Relaxed structures: Cmce Ta3I7(001) on I-4 Cu2ZnSnS4(100)

1 cell of Ta3I7(001) on 2 of Cu2ZnSnS4(100), with [110] along [001]; the film is strained by +4.5% and +0.8% in the plane and −1.5% along its normal. The learned potential PET-MAD placed the film on the substrate, for up to three pairs of terminations. DFT then relaxed up to 6 Å on each side of the interface, with the rest of the substrate held and the rest of the film rigid, and the same atoms of each slab alone.

The interface (36 Cu, 56 I, 72 S, 18 Sn, 24 Ta and 18 Zn atoms), relaxed in r2SCAN+rVV10:
224
Lattice="0 10.7689 0 -10.7916 0 0 0 0 67.2" pbc="T T F"
S -9.363 9.623 7.525
S -3.967 9.623 7.525
S -6.854 6.584 7.589
S -1.458 6.584 7.589
Sn -8.13 8.156 8.838
Sn -2.735 8.156 8.838
Cu -10.537 10.191 9.231
Cu -5.141 10.191 9.231
Zn -5.644 5.97 9.289
Zn -0.248 5.97 9.289
Cu -8.105 2.675 10.056
Cu -2.709 2.675 10.056
S -9.551 1.166 10.383
S -4.156 1.166 10.383
S -6.653 4.163 10.435
S -1.258 4.163 10.435
S -9.369 6.748 10.533
S -3.973 6.748 10.533
S -6.733 9.38 10.513
S -1.338 9.38 10.513
Cu -8.063 5.372 11.81
Cu -2.667 5.372 11.81
Cu -10.773 8.05 11.793
Cu -5.377 8.05 11.793
Zn -8.083 10.719 11.807
Zn -2.687 10.719 11.807
Sn -10.763 2.676 11.898
Sn -5.367 2.676 11.898
S -6.69 6.687 13.109
S -1.294 6.687 13.109
S -9.53 9.462 13.147
S -4.134 9.462 13.147
S -9.329 4.11 13.243
S -3.933 4.11 13.243
S -6.816 1.28 13.272
S -1.42 1.28 13.272
Cu -5.396 0 14.536
Cu 0 0 14.536
Cu -8.094 2.692 14.536
Cu -2.698 2.692 14.536
Zn -5.396 5.385 14.536
Zn 0 5.385 14.536
Sn -8.094 8.077 14.536
Sn -2.698 8.077 14.536
S -9.399 1.3 15.806
S -4.003 1.3 15.806
S -6.823 4.085 15.841
S -1.428 4.085 15.841
S -6.666 9.469 15.928
S -1.27 9.469 15.928
S -9.486 6.684 15.963
S -4.091 6.684 15.963
Zn -8.094 0 17.233
Zn -2.698 0 17.233
Sn -5.396 2.692 17.233
Sn 0 2.692 17.233
Cu -8.094 5.385 17.233
Cu -2.698 5.385 17.233
Cu -5.396 8.077 17.233
Cu 0 8.077 17.233
S -6.701 6.684 18.504
S -1.305 6.684 18.504
S -9.521 9.469 18.539
S -4.125 9.469 18.539
S -9.364 4.085 18.626
S -3.968 4.085 18.626
S -6.789 1.3 18.661
S -1.393 1.3 18.661
Cu -5.396 0 19.931
Cu 0 0 19.931
Cu -8.094 2.692 19.931
Cu -2.698 2.692 19.931
Zn -5.396 5.385 19.931
Zn 0 5.385 19.931
Sn -8.094 8.077 19.931
Sn -2.698 8.077 19.931
S -9.399 1.3 21.202
S -4.003 1.3 21.202
S -6.823 4.085 21.236
S -1.428 4.085 21.236
S -6.666 9.469 21.324
S -1.27 9.469 21.324
S -9.486 6.684 21.359
S -4.091 6.684 21.359
Zn -8.094 0 22.629
Zn -2.698 0 22.629
Sn -5.396 2.692 22.629
Sn 0 2.692 22.629
Cu -8.094 5.385 22.629
Cu -2.698 5.385 22.629
Cu -5.396 8.077 22.629
Cu 0 8.077 22.629
S -6.701 6.684 23.9
S -1.305 6.684 23.9
S -9.521 9.469 23.934
S -4.125 9.469 23.934
S -9.364 4.085 24.022
S -3.968 4.085 24.022
S -6.789 1.3 24.057
S -1.393 1.3 24.057
Cu -5.396 0 25.327
Cu 0 0 25.327
Cu -8.094 2.692 25.327
Cu -2.698 2.692 25.327
Zn -5.396 5.385 25.327
Zn 0 5.385 25.327
Sn -8.094 8.077 25.327
Sn -2.698 8.077 25.327
S -9.374 1.279 26.61
S -3.979 1.287 26.585
S -6.845 4.104 26.624
S -1.454 4.1 26.628
S -9.51 6.699 26.747
S -6.646 9.461 26.712
S -1.258 9.455 26.725
S -4.085 6.674 26.767
Sn -5.393 2.687 27.975
Sn -0.027 2.678 27.989
Cu -8.141 5.37 28.013
Zn -2.706 10.74 28.037
Cu -2.698 5.378 28.091
Cu -5.405 8.055 28.065
Cu -0.01 8.062 28.083
Zn -8.076 10.726 28.064
S -6.844 6.767 29.286
S -9.452 9.405 29.346
S -4.042 9.385 29.344
S -9.509 4.18 29.41
S -1.309 6.68 29.356
S -6.609 1.181 29.498
S -1.377 1.272 29.465
S -4.045 4.087 29.45
Cu -8.085 2.669 29.808
Cu -2.412 2.991 30.405
Zn -5.131 5.885 30.404
Cu -0.315 10.347 30.459
Cu -5.637 10.171 30.619
Zn -10.741 5.63 30.915
Sn -2.618 8.082 30.915
Sn -8.096 8.127 30.999
S -4.098 6.699 32.173
S -1.251 9.452 32.222
S -9.261 6.559 32.312
S -6.91 9.698 32.303
I -1.329 3.973 32.464
I -5.238 2.105 34.235
I -1.578 1.064 34.636
I -4.261 9.2 34.605
Ta -5.429 0.241 36.356
Ta -3.388 2.275 36.367
Ta -2.75 10.344 36.694
I -7.612 1.773 37.301
I -4.923 4.454 37.304
I -1.187 3.531 37.52
I -6.694 8.809 37.516
I -2.882 7.803 37.844
I -0.202 10.47 37.855
Ta -5.066 1.907 38.574
Ta -2.295 1.301 38.931
Ta -4.466 9.905 38.931
I -7.932 4.769 40.495
I -3.64 3.112 40.648
I -6.271 0.482 40.651
I -10.564 2.016 40.715
I -5.172 7.392 40.725
I -0.873 5.867 40.801
I -9.033 8.497 40.803
I -2.535 10.146 40.952
Ta -9.884 4.525 42.51
Ta -7.691 6.717 42.512
Ta -10.443 7.275 42.906
I -8.295 2.49 43.669
I -5.656 5.128 43.671
I -1.315 3.44 43.825
I -6.605 8.935 43.832
I -2.265 7.244 43.985
I -10.417 9.884 43.989
Ta -8.269 5.1 44.75
Ta -0.229 5.658 45.144
Ta -8.828 7.849 45.145
I -5.383 2.219 46.694
I -9.678 3.877 46.853
I -2.753 4.972 46.918
I -7.048 6.508 46.854
I -8.149 10.36 46.934
I -1.661 1.121 46.997
I -4.285 9.265 46.999
I -10.782 7.61 47.157
Ta -5.628 0.272 48.713
Ta -3.435 2.464 48.712
Ta -2.876 10.482 49.106
I -7.663 1.859 49.875
I -5.024 4.498 49.87
I -1.212 3.55 50.027
I -6.713 8.821 50.031
I -2.9 7.874 50.193
I -0.264 10.509 50.189
Ta -5.05 1.889 50.951
Ta -2.298 1.33 51.345
Ta -4.491 9.908 51.346
I -7.932 4.769 52.9
I -6.271 0.482 53.056
I -10.564 2.016 53.12
I -3.64 3.112 53.053
I -5.172 7.392 53.13
I -0.873 5.867 53.206
I -9.033 8.497 53.208
I -2.535 10.146 53.357
Ta -9.881 4.512 54.906
Ta -7.686 6.727 54.916
Ta -10.439 7.273 55.313
I -8.303 2.496 56.075
I -5.669 5.127 56.061
I -1.353 3.451 56.31
I -6.61 8.931 56.254
I -10.443 9.861 56.383
I -2.284 7.163 56.475
Ta -8.264 5.099 57.168
Ta -0.131 5.682 57.498
Ta -8.834 7.885 57.598
I -9.773 3.854 59.277
I -7.04 6.495 59.276
I -8.192 10.124 59.394
I -0.087 7.521 59.582

The strained slab of Cmce Ta3I7(001) alone (56 I and 24 Ta atoms), relaxed in r2SCAN+rVV10:
80
Lattice="0 10.7689 0 -10.7916 0 0 0 0 38.4" pbc="T T F"
I -5.474 2.108 6.561
I -1.639 1.114 6.843
I -2.803 4.717 6.75
I -4.343 9.224 6.865
Ta -5.5 0.293 8.649
Ta -3.438 2.461 8.554
Ta -2.815 10.45 8.946
I -7.66 1.782 9.675
I -5.036 4.481 9.725
I -6.724 8.836 9.818
I -1.215 3.53 9.867
I -2.904 7.87 10.055
I -0.24 10.513 10.072
Ta -5.058 1.923 10.846
Ta -2.299 1.335 11.195
Ta -4.466 9.93 11.199
I -7.92 4.779 12.767
I -6.258 0.493 12.923
I -3.628 3.123 12.92
I -10.551 2.027 12.987
I -5.159 7.403 12.997
I -0.861 5.877 13.073
I -9.02 8.508 13.075
I -2.522 10.157 13.224
Ta -9.871 4.536 14.781
Ta -7.679 6.727 14.784
Ta -10.431 7.286 15.177
I -8.283 2.501 15.94
I -5.644 5.139 15.942
I -1.302 3.451 16.097
I -6.592 8.946 16.104
I -2.252 7.255 16.256
I -10.405 9.895 16.261
Ta -8.256 5.111 17.022
Ta -0.216 5.669 17.415
Ta -8.816 7.86 17.417
I -5.37 2.23 18.966
I -9.666 3.888 19.124
I -7.035 6.519 19.126
I -2.74 4.983 19.19
I -8.137 10.371 19.206
I -1.649 1.131 19.268
I -4.273 9.276 19.271
I -10.77 7.621 19.429
Ta -5.615 0.283 20.985
Ta -3.422 2.475 20.983
Ta -2.863 10.493 21.378
I -7.651 1.87 22.147
I -5.011 4.509 22.142
I -1.199 3.561 22.299
I -6.7 8.832 22.303
I -2.887 7.885 22.464
I -0.252 10.52 22.461
Ta -5.037 1.9 23.223
Ta -2.285 1.341 23.616
Ta -4.479 9.919 23.618
I -7.92 4.779 25.171
I -6.258 0.493 25.327
I -3.628 3.123 25.324
I -10.551 2.027 25.392
I -5.159 7.403 25.401
I -0.861 5.877 25.478
I -9.02 8.508 25.479
I -2.522 10.157 25.628
Ta -9.869 4.523 27.178
Ta -7.674 6.738 27.188
Ta -10.427 7.284 27.585
I -8.29 2.507 28.346
I -5.657 5.138 28.332
I -6.598 8.942 28.526
I -1.341 3.462 28.581
I -2.271 7.174 28.747
I -10.43 9.872 28.655
Ta -8.252 5.11 29.44
Ta -0.119 5.693 29.77
Ta -8.822 7.896 29.869
I -9.761 3.865 31.549
I -7.027 6.506 31.547
I -8.18 10.135 31.666
I -0.074 7.531 31.853

The interface (36 Cu, 56 I, 72 S, 18 Sn, 24 Ta and 18 Zn atoms), relaxed in r2SCAN+rVV10:
224
Lattice="0 10.7689 0 -10.7916 0 0 0 0 64" pbc="T T F"
S -8.949 4.797 6.606
S -3.553 4.797 6.606
S -7.422 6.274 6.71
S -2.027 6.274 6.71
Sn -8.668 8.341 7.82
Sn -3.272 8.341 7.82
Zn -5.405 5.524 7.996
Zn -0.009 5.524 7.996
Cu -8.528 3.329 8.195
Cu -3.132 3.329 8.195
Cu -10.445 10.395 8.585
Cu -5.049 10.395 8.585
S -9.293 1.409 9.128
S -3.897 1.409 9.128
S -6.723 4.079 9.281
S -1.327 4.079 9.281
S -6.783 9.297 9.293
S -1.387 9.297 9.293
S -9.54 6.74 9.504
S -4.144 6.74 9.504
Cu -8.086 5.37 10.599
Cu -2.69 5.37 10.599
Zn -8.018 10.751 10.592
Zn -2.622 10.751 10.592
Sn -10.755 2.68 10.684
Sn -5.36 2.68 10.684
Cu -5.447 8.118 10.746
Cu -0.051 8.118 10.746
S -6.726 6.667 11.951
S -1.33 6.667 11.951
S -9.498 9.521 11.961
S -4.102 9.521 11.961
S -6.78 1.289 12.077
S -1.385 1.289 12.077
S -9.333 4.083 12.059
S -3.938 4.083 12.059
Cu -5.396 0 13.356
Cu 0 0 13.356
Cu -8.094 2.692 13.356
Cu -2.698 2.692 13.356
Zn -5.396 5.385 13.356
Zn 0 5.385 13.356
Sn -8.094 8.077 13.356
Sn -2.698 8.077 13.356
S -9.399 1.3 14.627
S -4.003 1.3 14.627
S -6.823 4.085 14.661
S -1.428 4.085 14.661
S -6.666 9.469 14.749
S -1.27 9.469 14.749
S -9.486 6.684 14.784
S -4.091 6.684 14.784
Zn -8.094 0 16.054
Zn -2.698 0 16.054
Sn -5.396 2.692 16.054
Sn 0 2.692 16.054
Cu -8.094 5.385 16.054
Cu -2.698 5.385 16.054
Cu -5.396 8.077 16.054
Cu 0 8.077 16.054
S -6.701 6.684 17.325
S -1.305 6.684 17.325
S -9.364 4.085 17.447
S -3.968 4.085 17.447
S -9.521 9.469 17.359
S -4.125 9.469 17.359
S -6.789 1.3 17.482
S -1.393 1.3 17.482
Cu -5.396 0 18.752
Cu 0 0 18.752
Cu -8.094 2.692 18.752
Cu -2.698 2.692 18.752
Zn -5.396 5.385 18.752
Zn 0 5.385 18.752
Sn -8.094 8.077 18.752
Sn -2.698 8.077 18.752
S -9.399 1.3 20.023
S -4.003 1.3 20.023
S -6.823 4.085 20.057
S -1.428 4.085 20.057
S -6.666 9.469 20.145
S -1.27 9.469 20.145
S -9.486 6.684 20.18
S -4.091 6.684 20.18
Zn -8.094 0 21.45
Zn -2.698 0 21.45
Sn -5.396 2.692 21.45
Sn 0 2.692 21.45
Cu -8.094 5.385 21.45
Cu -2.698 5.385 21.45
Cu -5.396 8.077 21.45
Cu 0 8.077 21.45
S -6.701 6.684 22.72
S -1.305 6.684 22.72
S -9.364 4.085 22.843
S -3.968 4.085 22.843
S -9.521 9.469 22.755
S -4.125 9.469 22.755
S -6.789 1.3 22.877
S -1.393 1.3 22.877
Cu -5.396 0 24.148
Cu 0 0 24.148
Cu -8.094 2.692 24.148
Cu -2.698 2.692 24.148
Zn -5.396 5.385 24.148
Zn 0 5.385 24.148
Sn -8.094 8.077 24.148
Sn -2.698 8.077 24.148
S -9.442 1.349 25.412
S -4.013 1.293 25.422
S -6.847 4.08 25.454
S -1.411 4.059 25.458
S -6.661 9.473 25.547
S -1.333 9.542 25.528
S -9.447 6.647 25.561
S -4.108 6.698 25.553
Cu -0.011 8.098 26.697
Zn -8.158 0.018 26.792
Sn -5.43 2.667 26.831
Cu -2.726 5.386 26.796
Sn -10.775 2.729 26.926
Cu -8.105 5.359 26.926
Cu -5.392 8.074 26.883
Zn -2.829 10.746 26.93
S -1.283 6.71 27.922
S -9.478 9.38 28.006
S -6.643 6.627 28.121
S -3.985 4.069 28.157
S -6.861 1.302 28.316
S -4.063 9.331 28.259
S -1.522 1.419 28.397
S -9.391 4.14 28.387
Cu -0.37 10.41 28.873
Cu -5.94 10.179 29.065
Cu -7.642 3.167 29.358
Cu -2.28 3.289 29.377
Zn -5.224 5.482 29.528
Zn -10.721 5.794 29.554
Sn -7.75 8.372 29.564
Sn -2.078 8.371 29.585
S -1.77 4.821 30.847
S -3.318 6.301 30.82
S -9.315 6.994 30.881
S -6.712 4.254 30.966
I -7.57 0.472 32.072
I -4.786 3.014 32.061
I -3.748 10.255 32.359
I -6.363 7.538 32.571
Ta -5.57 0.829 34.078
Ta -7.604 9.44 34.186
Ta -4.907 8.892 34.555
I -9.757 0.191 35.181
I -7.141 2.907 35.161
I -3.339 2.015 35.33
I -8.821 7.242 35.379
I -2.323 8.996 35.632
I -4.957 6.314 35.692
Ta -7.146 0.346 36.362
Ta -4.395 10.583 36.747
Ta -6.584 8.364 36.777
I -10.036 3.258 38.307
I -1.876 0.505 38.528
I -5.744 1.601 38.461
I -7.276 5.882 38.538
I -8.375 9.74 38.463
I -2.977 4.356 38.614
I -0.345 6.987 38.615
I -4.639 8.635 38.765
Ta -1.196 3.015 40.322
Ta -9.795 5.206 40.325
Ta -1.756 5.764 40.718
I -10.399 0.979 41.481
I -7.76 3.617 41.483
I -3.419 1.929 41.637
I -8.709 7.424 41.644
I -4.369 5.733 41.797
I -1.73 8.374 41.802
Ta -10.373 3.589 42.562
Ta -2.333 4.147 42.956
Ta -0.141 6.339 42.958
I -7.487 0.709 44.507
I -0.991 2.366 44.665
I -4.857 3.462 44.731
I -9.152 4.997 44.667
I -10.253 8.849 44.746
I -6.389 7.755 44.812
I -3.765 10.379 44.809
I -2.095 6.1 44.97
Ta -5.539 0.953 46.524
Ta -7.732 9.531 46.525
Ta -4.98 8.972 46.918
I -9.767 0.348 47.688
I -7.128 2.988 47.683
I -3.316 2.039 47.84
I -8.817 7.311 47.843
I -5.004 6.363 48.005
I -2.368 8.998 48.002
Ta -7.154 0.378 48.764
Ta -6.595 8.398 49.159
Ta -4.402 10.589 49.157
I -10.036 3.258 50.712
I -1.876 0.505 50.932
I -5.744 1.601 50.865
I -7.276 5.882 50.942
I -8.375 9.74 50.868
I -2.977 4.356 51.018
I -0.345 6.987 51.02
I -4.639 8.635 51.169
Ta -1.194 3.002 52.718
Ta -9.79 5.217 52.728
Ta -1.752 5.762 53.126
I -10.407 0.985 53.887
I -7.773 3.617 53.873
I -3.458 1.941 54.122
I -8.714 7.421 54.066
I -1.755 8.35 54.196
I -4.388 5.652 54.288
Ta -10.368 3.588 54.98
Ta -2.236 4.171 55.31
Ta -0.147 6.374 55.41
I -1.086 2.343 57.09
I -9.144 4.984 57.088
I -10.296 8.613 57.206
I -2.191 6.01 57.394
